Relaxed structures from a DFT study of an SnS-type monolayer of SnS; at +2% strain along the armchair axis with the other axis held

They can include metastable forms, forms that only their symmetry keeps from distorting, and reference structures, such as a clean host or a free molecule. Many lattices were held, and may come from another functional.

A free-standing sheet (2 S and 2 Sn atoms), relaxed in r2SCAN+rVV10:
4
Lattice="4.4226 0 0 0 3.9647 0 0 0 17" pbc="T T F"
Sn 2.412 1.982 7.107
S 0.201 0 7.368
S 2.412 1.982 9.632
Sn 0.201 0 9.893

A free-standing sheet (2 S and 2 Sn atoms), relaxed in r2SCAN+rVV10:
4
Lattice="4.4226 0 0 0 3.9647 0 0 0 17" pbc="T T F"
Sn 2.65 1.983 7.008
S 4.385 0 7.424
S 2.175 1.982 9.534
Sn 0.44 0 9.951

A free-standing sheet (2 S and 2 Sn atoms), relaxed in r2SCAN+rVV10:
4
Lattice="4.4226 0 0 0 3.9647 0 0 0 17" pbc="T T F"
Sn 2.017 1.982 7.013
S 0.23 0 7.444
S 2.383 1.982 9.556
Sn 0.597 0 9.987

A free-standing sheet (2 S and 2 Sn atoms), relaxed in r2SCAN+rVV10:
4
Lattice="4.4226 0 0 0 3.9647 0 0 0 17" pbc="T T F"
Sn 2.412 2.117 7.089
S 0.201 3.83 7.391
S 2.412 1.847 9.609
Sn 0.201 0.135 9.911

A free-standing sheet (2 S and 2 Sn atoms), relaxed in r2SCAN+rVV10 while held at one point of the path of reversal:
4
Lattice="4.4226 0 0 0 3.9647 0 0 0 17" pbc="T T F"
Sn 2.017 1.982 6.992
S 0.231 0 7.423
S 2.382 1.983 9.536
Sn 0.596 0 9.966

A free-standing sheet (2 S and 2 Sn atoms), relaxed in r2SCAN:
4
Lattice="4.5745 0 0 0 3.9464 0 0 0 17" pbc="T T F"
Sn 2.495 1.973 7.138
S 0.208 0 7.349
S 2.495 1.973 9.651
Sn 0.208 0 9.862

A free-standing sheet (2 S and 2 Sn atoms), relaxed in r2SCAN:
4
Lattice="4.5745 0 0 0 3.9464 0 0 0 17" pbc="T T F"
Sn 2.775 1.974 7.018
S 4.502 0 7.424
S 2.215 1.973 9.534
Sn 0.489 3.946 9.94

A free-standing sheet (2 S and 2 Sn atoms), relaxed in r2SCAN:
4
Lattice="4.5745 0 0 0 3.9464 0 0 0 17" pbc="T T F"
Sn 2.022 1.973 7.011
S 0.261 0 7.444
S 2.442 1.973 9.556
Sn 0.681 0 9.989

A free-standing sheet (2 S and 2 Sn atoms), relaxed in r2SCAN:
4
Lattice="4.5745 0 0 0 3.9464 0 0 0 17" pbc="T T F"
Sn 2.495 2.133 7.116
S 0.208 3.787 7.38
S 2.495 1.813 9.62
Sn 0.208 0.16 9.884

A free-standing sheet (2 S and 2 Sn atoms), relaxed in r2SCAN while held at one point of the path of reversal:
4
Lattice="4.5745 0 0 0 3.9464 0 0 0 17" pbc="T T F"
Sn 2.022 1.973 6.989
S 0.261 0 7.424
S 2.442 1.973 9.535
Sn 0.681 0.001 9.969

A free-standing sheet (2 S and 2 Sn atoms), relaxed in PBEsol:
4
Lattice="4.1697 0 0 0 4.0447 0 0 0 17" pbc="T T F"
Sn 2.388 2.02 7.075
S 0.075 0.001 7.335
S 2.16 2.023 9.624
Sn 0.304 0 9.883

A free-standing sheet (2 S and 2 Sn atoms), relaxed in PBEsol:
4
Lattice="4.1697 0 0 0 4.0447 0 0 0 17" pbc="T T F"
Sn 2.273 2.022 7.121
S 0.19 0 7.33
S 2.274 2.022 9.67
Sn 0.191 0 9.879

A free-standing sheet (2 S and 2 Sn atoms), relaxed in PBEsol:
4
Lattice="4.1697 0 0 0 4.0447 0 0 0 17" pbc="T T F"
Sn 2.274 2.087 7.114
S 0.19 3.98 7.337
S 2.274 1.958 9.663
Sn 0.19 0.064 9.886

A free-standing sheet (2 S and 2 Sn atoms), relaxed in PBEsol while held at one point of the path of reversal:
4
Lattice="4.1697 0 0 0 4.0447 0 0 0 17" pbc="T T F"
Sn 2.273 2.083 7.093
S 0.19 3.985 7.317
S 2.274 1.962 9.641
Sn 0.191 0.059 9.865

A free-standing sheet (2 S and 2 Sn atoms), relaxed in LDA:
4
Lattice="4.1084 0 0 0 4.0012 0 0 0 17" pbc="T T F"
Sn 2.341 1.999 7.062
S 0.087 0.001 7.36
S 2.141 2.001 9.599
Sn 0.286 0.001 9.896

A free-standing sheet (2 S and 2 Sn atoms), relaxed in LDA:
4
Lattice="4.1084 0 0 0 4.0012 0 0 0 17" pbc="T T F"
Sn 2.241 2.049 7.1
S 0.187 3.952 7.363
S 2.241 1.952 9.637
Sn 0.187 0.049 9.9

A free-standing sheet (2 S and 2 Sn atoms), relaxed in LDA while held at one point of the path of reversal:
4
Lattice="4.1084 0 0 0 4.0012 0 0 0 17" pbc="T T F"
Sn 2.244 2.034 7.081
S 0.187 3.963 7.34
S 2.241 1.962 9.618
Sn 0.184 0.043 9.877
